Relaxed structures: Mg2AsN3

Shear strain was applied to Mg2AsN3 between [100] and [001]. The strain is the decrease of the right angle between them, in hundredths of a radian. Indices refer to the conventional cell of the ordered crystal (Cmc21). Only the atoms relaxed in the strained cells.

Mg2AsN3 (Cmc21), relaxed in HSE06 (VASP):
{"group": "Cmc2_1", "cell": {"a": 9.924, "b": 5.738, "c": 5.026}, "sites": [["As", "4a", 0, 0.3339, 0.0027], ["Mg", "8b", 0.1662, 0.1627, 0.5035], ["N", "4a", 0, 0.3681, 0.6366], ["N", "8b", 0.1493, 0.1887, 0.0896]]}

Mg2AsN3 (Cmc21), relaxed in PBEsol (GPAW):
{"group": "Cmc2_1", "cell": {"a": 9.966, "b": 5.769, "c": 5.047}, "sites": [["As", "4a", 0, 0.3332, 0.0031], ["Mg", "8b", 0.1662, 0.1627, 0.5039], ["N", "4a", 0, 0.3659, 0.6342], ["N", "8b", 0.1503, 0.1876, 0.0902]]}

Mg2AsN3 (Cmc21), +1.12% shear strain between [100] and [001], relaxed in HSE06 (VASP):
{"group": "Cc", "cell": {"a": 9.924, "b": 5.738, "c": 5.026, "beta": 90.64}, "sites": [["As", "4a", 0.0002, 0.3339, 0.4972], ["Mg", "4a", 0.1664, 0.1627, 0.9969], ["Mg", "4a", 0.3339, 0.3373, 0.4961], ["N", "4a", 0, 0.3681, 0.8634], ["N", "4a", 0.1491, 0.1887, 0.4107], ["N", "4a", 0.3504, 0.3112, 0.9102]]}

Mg2AsN3 (Cmc21), +1.12% shear strain between [100] and [001], relaxed in PBEsol (GPAW):
{"group": "Cc", "cell": {"a": 9.966, "b": 5.769, "c": 5.047, "beta": 90.64}, "sites": [["As", "4a", 0.0002, 0.3332, 0.4969], ["Mg", "4a", 0.1664, 0.1627, 0.9966], ["Mg", "4a", 0.334, 0.3373, 0.4958], ["N", "4a", 0.15, 0.1875, 0.41], ["N", "4a", 0.3494, 0.3124, 0.9095], ["N", "4a", 0.5, 0.1341, 0.3658]]}

Mg2AsN3 (Cmc21), +1.12% shear strain between [100] and [001], relaxed in r2SCAN (VASP):
{"group": "Cc", "cell": {"a": 9.929, "b": 5.742, "c": 5.039, "beta": 90.64}, "sites": [["As", "4a", 0.0002, 0.3332, 0.4971], ["Mg", "4a", 0.1664, 0.1629, 0.9971], ["Mg", "4a", 0.3339, 0.3371, 0.4964], ["N", "4a", 0, 0.3666, 0.8645], ["N", "4a", 0.1496, 0.1879, 0.4099], ["N", "4a", 0.3499, 0.312, 0.9094]]}

Mg2AsN3 (Cmc21), +2.25% shear strain between [100] and [001], relaxed in HSE06 (VASP):
{"group": "Cc", "cell": {"a": 9.925, "b": 5.738, "c": 5.027, "beta": 91.29}, "sites": [["As", "4a", 0.0003, 0.3339, 0.4973], ["Mg", "4a", 0.1666, 0.1626, 0.9973], ["Mg", "4a", 0.3341, 0.3374, 0.4958], ["N", "4a", 0, 0.3681, 0.8634], ["N", "4a", 0.1488, 0.1886, 0.4109], ["N", "4a", 0.3502, 0.3112, 0.9099]]}

Mg2AsN3 (Cmc21), +2.25% shear strain between [100] and [001], relaxed in PBEsol (GPAW):
{"group": "Cc", "cell": {"a": 9.967, "b": 5.769, "c": 5.047, "beta": 91.29}, "sites": [["As", "4a", 0.0003, 0.3332, 0.4969], ["Mg", "4a", 0.1666, 0.1627, 0.997], ["Mg", "4a", 0.3342, 0.3373, 0.4954], ["N", "4a", 0.1498, 0.1875, 0.4102], ["N", "4a", 0.3492, 0.3123, 0.9092], ["N", "4a", 0.5, 0.1341, 0.3658]]}

Mg2AsN3 (Cmc21), +2.25% shear strain between [100] and [001], relaxed in r2SCAN (VASP):
{"group": "Cc", "cell": {"a": 9.929, "b": 5.742, "c": 5.04, "beta": 91.29}, "sites": [["As", "4a", 0.0003, 0.3332, 0.4971], ["Mg", "4a", 0.1666, 0.1629, 0.9975], ["Mg", "4a", 0.3341, 0.3371, 0.4961], ["N", "4a", 0, 0.3667, 0.8645], ["N", "4a", 0.1493, 0.1878, 0.4101], ["N", "4a", 0.3496, 0.312, 0.9092]]}

Mg2AsN3 (Cmc21), +3.38% shear strain between [100] and [001], relaxed in HSE06 (VASP):
{"group": "Cc", "cell": {"a": 9.926, "b": 5.738, "c": 5.027, "beta": 91.94}, "sites": [["As", "4a", 0.0005, 0.3339, 0.4972], ["Mg", "4a", 0.1668, 0.1626, 0.9977], ["Mg", "4a", 0.3343, 0.3374, 0.4955], ["N", "4a", 0.0001, 0.3682, 0.8633], ["N", "4a", 0.1485, 0.1885, 0.4111], ["N", "4a", 0.3499, 0.3112, 0.9096]]}

Mg2AsN3 (Cmc21), +3.38% shear strain between [100] and [001], relaxed in PBEsol (GPAW):
{"group": "Cc", "cell": {"a": 9.968, "b": 5.769, "c": 5.048, "beta": 91.94}, "sites": [["As", "4a", 0.0005, 0.3332, 0.4969], ["Mg", "4a", 0.1667, 0.1626, 0.9974], ["Mg", "4a", 0.3344, 0.3373, 0.495], ["N", "4a", 0.1495, 0.1874, 0.4104], ["N", "4a", 0.3489, 0.3123, 0.9089], ["N", "4a", 0.5, 0.134, 0.3658]]}

Mg2AsN3 (Cmc21), +3.38% shear strain between [100] and [001], relaxed in r2SCAN (VASP):
{"group": "Cc", "cell": {"a": 9.93, "b": 5.742, "c": 5.04, "beta": 91.94}, "sites": [["As", "4a", 0.0005, 0.3332, 0.4971], ["Mg", "4a", 0.1668, 0.1628, 0.998], ["Mg", "4a", 0.3343, 0.3372, 0.4958], ["N", "4a", 0, 0.3667, 0.8645], ["N", "4a", 0.149, 0.1878, 0.4102], ["N", "4a", 0.3494, 0.312, 0.9089]]}
